Relaxed structures from a DFT study of these cases:
- interstitial P in Ag (Fm-3m)
- P on Ag's site in Ag (Fm-3m)

They can include metastable forms and reference structures, such as a clean host or a free molecule. Learned potentials proposed many of the starting structures, and made any amorphous part.

A periodic cell (216 Ag and 1 P atoms), relaxed in r2SCAN:
217
Lattice="0 12.314 12.314 12.314 0 12.314 12.314 12.314 0" pbc="T T T"
P 2.052 2.052 2.052
Ag 8.225 6.173 2.052
Ag 6.173 8.225 2.052
Ag 10.246 8.194 2.052
Ag 8.194 10.246 2.052
Ag 4.119 4.119 4.119
Ag 8.229 4.115 4.115
Ag 6.169 6.169 4.118
Ag 10.264 6.155 4.107
Ag 4.115 8.229 4.115
Ag 8.209 8.209 4.114
Ag 12.303 8.19 4.115
Ag 10.25 10.25 4.118
Ag 6.155 10.264 4.107
Ag 8.19 12.303 4.115
Ag 12.3 12.3 4.119
Ag 14.366 14.366 4.437
Ag 8.225 2.052 6.173
Ag 6.169 4.118 6.169
Ag 10.264 4.107 6.155
Ag 4.118 6.169 6.169
Ag 8.213 6.162 6.162
Ag 12.311 6.155 6.155
Ag 2.052 8.225 6.173
Ag 6.162 8.213 6.162
Ag 10.257 8.205 6.162
Ag 14.366 8.194 6.173
Ag 12.301 10.25 6.169
Ag 4.107 10.264 6.155
Ag 8.205 10.257 6.162
Ag 6.155 12.311 6.155
Ag 10.25 12.301 6.169
Ag 14.366 12.255 6.222
Ag 8.194 14.366 6.173
Ag 12.255 14.366 6.222
Ag 16.478 14.366 6.222
Ag 14.366 16.478 6.222
Ag 6.173 2.052 8.225
Ag 10.246 2.052 8.194
Ag 4.115 4.115 8.229
Ag 8.209 4.114 8.209
Ag 12.303 4.115 8.19
Ag 2.052 6.173 8.225
Ag 6.162 6.162 8.213
Ag 10.257 6.162 8.205
Ag 14.366 6.173 8.194
Ag 4.114 8.209 8.209
Ag 8.209 8.209 8.209
Ag 12.305 8.209 8.209
Ag 2.052 10.246 8.194
Ag 14.366 10.246 8.225
Ag 6.162 10.257 8.205
Ag 10.257 10.257 8.213
Ag 4.115 12.303 8.19
Ag 8.209 12.305 8.209
Ag 12.303 12.303 8.229
Ag 16.429 12.303 8.229
Ag 6.173 14.366 8.194
Ag 10.246 14.366 8.225
Ag 14.366 14.366 8.206
Ag 12.303 16.429 8.229
Ag 8.194 2.052 10.246
Ag 10.25 4.118 10.25
Ag 12.301 6.169 10.25
Ag 2.052 8.194 10.246
Ag 14.366 8.225 10.246
Ag 4.118 10.25 10.25
Ag 6.169 12.301 10.25
Ag 8.225 14.366 10.246
Ag 6.155 4.107 10.264
Ag 4.107 6.155 10.264
Ag 8.205 6.162 10.257
Ag 6.162 8.205 10.257
Ag 10.257 8.213 10.257
Ag 8.213 10.257 10.257
Ag 12.311 10.264 10.264
Ag 16.421 10.264 10.264
Ag 10.264 12.311 10.264
Ag 14.366 12.315 10.262
Ag 18.469 12.311 10.264
Ag 12.315 14.366 10.262
Ag 16.418 14.366 10.262
Ag 10.264 16.421 10.264
Ag 14.366 16.418 10.262
Ag 12.311 18.469 10.264
Ag 8.19 4.115 12.303
Ag 12.3 4.119 12.3
Ag 6.155 6.155 12.311
Ag 10.25 6.169 12.301
Ag 14.366 6.222 12.255
Ag 4.115 8.19 12.303
Ag 8.209 8.209 12.305
Ag 12.303 8.229 12.303
Ag 16.429 8.229 12.303
Ag 6.169 10.25 12.301
Ag 10.264 10.264 12.311
Ag 14.366 10.262 12.315
Ag 18.469 10.264 12.311
Ag 4.119 12.3 12.3
Ag 8.229 12.303 12.303
Ag 12.316 12.316 12.316
Ag 16.417 12.316 12.316
Ag 20.504 12.303 12.303
Ag 6.222 14.366 12.255
Ag 10.262 14.366 12.315
Ag 14.366 14.366 12.315
Ag 18.471 14.366 12.315
Ag 22.511 14.366 12.255
Ag 8.229 16.429 12.303
Ag 12.316 16.417 12.316
Ag 16.417 16.417 12.316
Ag 10.264 18.469 12.311
Ag 14.366 18.471 12.315
Ag 12.303 20.504 12.303
Ag 14.366 22.511 12.255
Ag 14.366 4.437 14.366
Ag 8.194 6.173 14.366
Ag 12.255 6.222 14.366
Ag 16.478 6.222 14.366
Ag 6.173 8.194 14.366
Ag 10.246 8.225 14.366
Ag 14.366 8.206 14.366
Ag 8.225 10.246 14.366
Ag 12.315 10.262 14.366
Ag 16.418 10.262 14.366
Ag 6.222 12.255 14.366
Ag 10.262 12.315 14.366
Ag 14.366 12.315 14.366
Ag 18.471 12.315 14.366
Ag 22.511 12.255 14.366
Ag 4.437 14.366 14.366
Ag 8.206 14.366 14.366
Ag 12.315 14.366 14.366
Ag 16.417 14.366 14.366
Ag 20.526 14.366 14.366
Ag 24.296 14.366 14.366
Ag 10.262 16.418 14.366
Ag 14.366 16.417 14.366
Ag 18.471 16.418 14.366
Ag 6.222 16.478 14.366
Ag 22.511 16.478 14.366
Ag 12.315 18.471 14.366
Ag 16.418 18.471 14.366
Ag 14.366 20.526 14.366
Ag 12.255 22.511 14.366
Ag 16.478 22.511 14.366
Ag 14.366 24.296 14.366
Ag 12.303 8.229 16.429
Ag 10.264 10.264 16.421
Ag 14.366 10.262 16.418
Ag 8.229 12.303 16.429
Ag 12.316 12.316 16.417
Ag 16.417 12.316 16.417
Ag 10.262 14.366 16.418
Ag 14.366 14.366 16.417
Ag 18.471 14.366 16.418
Ag 12.316 16.417 16.417
Ag 16.417 16.417 16.417
Ag 20.504 16.429 16.429
Ag 24.614 16.433 16.433
Ag 14.366 18.471 16.418
Ag 18.469 18.469 16.421
Ag 22.564 18.483 16.432
Ag 16.429 20.504 16.429
Ag 20.523 20.523 16.428
Ag 18.483 22.564 16.432
Ag 16.433 24.614 16.433
Ag 14.366 6.222 16.478
Ag 6.222 14.366 16.478
Ag 22.511 14.366 16.478
Ag 14.366 22.511 16.478
Ag 12.311 10.264 18.469
Ag 10.264 12.311 18.469
Ag 14.366 12.315 18.471
Ag 12.315 14.366 18.471
Ag 16.418 14.366 18.471
Ag 14.366 16.418 18.471
Ag 18.469 16.421 18.469
Ag 22.564 16.432 18.483
Ag 16.421 18.469 18.469
Ag 20.519 18.476 18.476
Ag 24.615 18.483 18.483
Ag 18.476 20.519 18.476
Ag 22.571 20.527 18.476
Ag 16.432 22.564 18.483
Ag 20.527 22.571 18.476
Ag 18.483 24.615 18.483
Ag 12.303 12.303 20.504
Ag 14.366 14.366 20.526
Ag 16.429 16.429 20.504
Ag 20.523 16.428 20.523
Ag 18.476 18.476 20.519
Ag 22.571 18.476 20.527
Ag 16.428 20.523 20.523
Ag 20.523 20.523 20.523
Ag 24.619 20.523 20.523
Ag 18.476 22.571 20.527
Ag 22.571 22.571 20.519
Ag 20.523 24.619 20.523
Ag 14.366 12.255 22.511
Ag 12.255 14.366 22.511
Ag 16.478 14.366 22.511
Ag 14.366 16.478 22.511
Ag 18.483 16.432 22.564
Ag 16.432 18.483 22.564
Ag 20.527 18.476 22.571
Ag 18.476 20.527 22.571
Ag 22.571 20.519 22.571
Ag 20.519 22.571 22.571
Ag 24.615 22.564 22.564
Ag 22.564 24.615 22.564
Ag 14.366 14.366 24.296
Ag 16.433 16.433 24.614
Ag 18.483 18.483 24.615
Ag 20.523 20.523 24.619
Ag 22.564 22.564 24.615
Ag 24.614 24.614 24.614

A periodic cell (215 Ag and 1 P atoms), relaxed in r2SCAN:
216
Lattice="0 12.314 12.314 12.314 0 12.314 12.314 12.314 0" pbc="T T T"
P 0 0 0
Ag 2.046 2.046 0
Ag 4.1 4.1 0
Ag 6.157 6.157 0
Ag 8.214 8.214 0
Ag 10.268 10.268 0
Ag 2.046 0 2.046
Ag 0 2.046 2.046
Ag 4.102 2.05 2.05
Ag 2.05 4.102 2.05
Ag 10.264 8.212 2.05
Ag 8.212 10.264 2.05
Ag 12.314 10.268 2.046
Ag 10.268 12.314 2.046
Ag 6.156 4.105 2.053
Ag 4.105 6.156 2.053
Ag 8.209 6.158 2.053
Ag 6.158 8.209 2.053
Ag 4.1 0 4.1
Ag 2.05 2.05 4.102
Ag 6.156 2.053 4.105
Ag 0 4.1 4.1
Ag 4.105 4.105 4.105
Ag 8.209 4.105 4.105
Ag 2.053 6.156 4.105
Ag 6.157 6.157 4.104
Ag 10.261 6.158 4.105
Ag 4.105 8.209 4.105
Ag 8.209 8.209 4.105
Ag 12.314 8.214 4.1
Ag 6.158 10.261 4.105
Ag 10.264 10.264 4.102
Ag 14.364 10.264 4.102
Ag 8.214 12.314 4.1
Ag 12.314 12.314 4.127
Ag 10.264 14.364 4.102
Ag 6.157 0 6.157
Ag 4.105 2.053 6.156
Ag 8.209 2.053 6.158
Ag 2.053 4.105 6.156
Ag 6.157 4.104 6.157
Ag 10.261 4.105 6.158
Ag 0 6.157 6.157
Ag 4.104 6.157 6.157
Ag 8.21 6.157 6.157
Ag 12.314 6.157 6.157
Ag 2.053 8.209 6.158
Ag 6.157 8.21 6.157
Ag 10.261 8.209 6.156
Ag 14.367 8.209 6.156
Ag 4.105 10.261 6.158
Ag 8.209 10.261 6.156
Ag 12.314 10.258 6.162
Ag 16.419 10.261 6.156
Ag 6.157 12.314 6.157
Ag 10.258 12.314 6.162
Ag 14.37 12.314 6.162
Ag 8.209 14.367 6.156
Ag 12.314 14.37 6.162
Ag 10.261 16.419 6.156
Ag 8.214 0 8.214
Ag 10.264 2.05 8.212
Ag 6.158 2.053 8.209
Ag 4.105 4.105 8.209
Ag 8.209 4.105 8.209
Ag 12.314 4.1 8.214
Ag 2.053 6.158 8.209
Ag 6.157 6.157 8.21
Ag 10.261 6.156 8.209
Ag 14.367 6.156 8.209
Ag 0 8.214 8.214
Ag 4.105 8.209 8.209
Ag 8.209 8.209 8.209
Ag 12.314 8.209 8.209
Ag 16.419 8.209 8.209
Ag 2.05 10.264 8.212
Ag 6.156 10.261 8.209
Ag 10.261 10.261 8.21
Ag 14.367 10.261 8.21
Ag 18.472 10.261 8.209
Ag 4.1 12.314 8.214
Ag 8.209 12.314 8.209
Ag 12.314 12.314 8.211
Ag 16.419 12.314 8.209
Ag 6.156 14.367 8.209
Ag 10.261 14.367 8.21
Ag 14.367 14.367 8.21
Ag 8.209 16.419 8.209
Ag 12.314 16.419 8.209
Ag 10.261 18.472 8.209
Ag 10.268 0 10.268
Ag 8.212 2.05 10.264
Ag 12.314 2.046 10.268
Ag 6.158 4.105 10.261
Ag 10.264 4.102 10.264
Ag 14.364 4.102 10.264
Ag 4.105 6.158 10.261
Ag 8.209 6.156 10.261
Ag 12.314 6.162 10.258
Ag 16.419 6.156 10.261
Ag 2.05 8.212 10.264
Ag 6.156 8.209 10.261
Ag 10.261 8.21 10.261
Ag 14.367 8.21 10.261
Ag 18.472 8.209 10.261
Ag 0 10.268 10.268
Ag 4.102 10.264 10.264
Ag 8.21 10.261 10.261
Ag 12.314 10.262 10.262
Ag 16.418 10.261 10.261
Ag 20.526 10.264 10.264
Ag 2.046 12.314 10.268
Ag 6.162 12.314 10.258
Ag 10.262 12.314 10.262
Ag 14.366 12.314 10.262
Ag 18.466 12.314 10.258
Ag 4.102 14.364 10.264
Ag 8.21 14.367 10.261
Ag 12.314 14.366 10.262
Ag 16.418 14.367 10.261
Ag 6.156 16.419 10.261
Ag 10.261 16.418 10.261
Ag 14.367 16.418 10.261
Ag 8.209 18.472 10.261
Ag 12.314 18.466 10.258
Ag 10.264 20.526 10.264
Ag 10.268 2.046 12.314
Ag 8.214 4.1 12.314
Ag 12.314 4.127 12.314
Ag 6.157 6.157 12.314
Ag 10.258 6.162 12.314
Ag 14.37 6.162 12.314
Ag 4.1 8.214 12.314
Ag 8.209 8.209 12.314
Ag 12.314 8.211 12.314
Ag 16.419 8.209 12.314
Ag 2.046 10.268 12.314
Ag 6.162 10.258 12.314
Ag 10.262 10.262 12.314
Ag 14.366 10.262 12.314
Ag 18.466 10.258 12.314
Ag 4.127 12.314 12.314
Ag 8.211 12.314 12.314
Ag 12.314 12.314 12.314
Ag 16.417 12.314 12.314
Ag 20.501 12.314 12.314
Ag 6.162 14.37 12.314
Ag 10.262 14.366 12.314
Ag 14.366 14.366 12.314
Ag 18.466 14.37 12.314
Ag 8.209 16.419 12.314
Ag 12.314 16.417 12.314
Ag 16.419 16.419 12.314
Ag 10.258 18.466 12.314
Ag 14.37 18.466 12.314
Ag 12.314 20.501 12.314
Ag 10.264 4.102 14.364
Ag 8.209 6.156 14.367
Ag 12.314 6.162 14.37
Ag 6.156 8.209 14.367
Ag 10.261 8.21 14.367
Ag 14.367 8.21 14.367
Ag 4.102 10.264 14.364
Ag 8.21 10.261 14.367
Ag 12.314 10.262 14.366
Ag 16.418 10.261 14.367
Ag 6.162 12.314 14.37
Ag 10.262 12.314 14.366
Ag 14.366 12.314 14.366
Ag 18.466 12.314 14.37
Ag 8.21 14.367 14.367
Ag 12.314 14.366 14.366
Ag 16.418 14.367 14.367
Ag 20.526 14.364 14.364
Ag 10.261 16.418 14.367
Ag 14.367 16.418 14.367
Ag 18.472 16.419 14.367
Ag 12.314 18.466 14.37
Ag 16.419 18.472 14.367
Ag 14.364 20.526 14.364
Ag 10.261 6.156 16.419
Ag 8.209 8.209 16.419
Ag 12.314 8.209 16.419
Ag 6.156 10.261 16.419
Ag 10.261 10.261 16.418
Ag 14.367 10.261 16.418
Ag 8.209 12.314 16.419
Ag 12.314 12.314 16.417
Ag 16.419 12.314 16.419
Ag 10.261 14.367 16.418
Ag 14.367 14.367 16.418
Ag 18.472 14.367 16.419
Ag 12.314 16.419 16.419
Ag 16.419 16.419 16.419
Ag 20.523 16.419 16.419
Ag 14.367 18.472 16.419
Ag 18.471 18.471 16.418
Ag 16.419 20.523 16.419
Ag 10.261 8.209 18.472
Ag 8.209 10.261 18.472
Ag 12.314 10.258 18.466
Ag 10.258 12.314 18.466
Ag 14.37 12.314 18.466
Ag 12.314 14.37 18.466
Ag 16.419 14.367 18.472
Ag 14.367 16.419 18.472
Ag 18.471 16.418 18.471
Ag 16.418 18.471 18.471
Ag 20.524 18.471 18.471
Ag 18.471 20.524 18.471
Ag 10.264 10.264 20.526
Ag 12.314 12.314 20.501
Ag 14.364 14.364 20.526
Ag 16.419 16.419 20.523
Ag 18.471 18.471 20.524
Ag 20.523 20.523 20.523
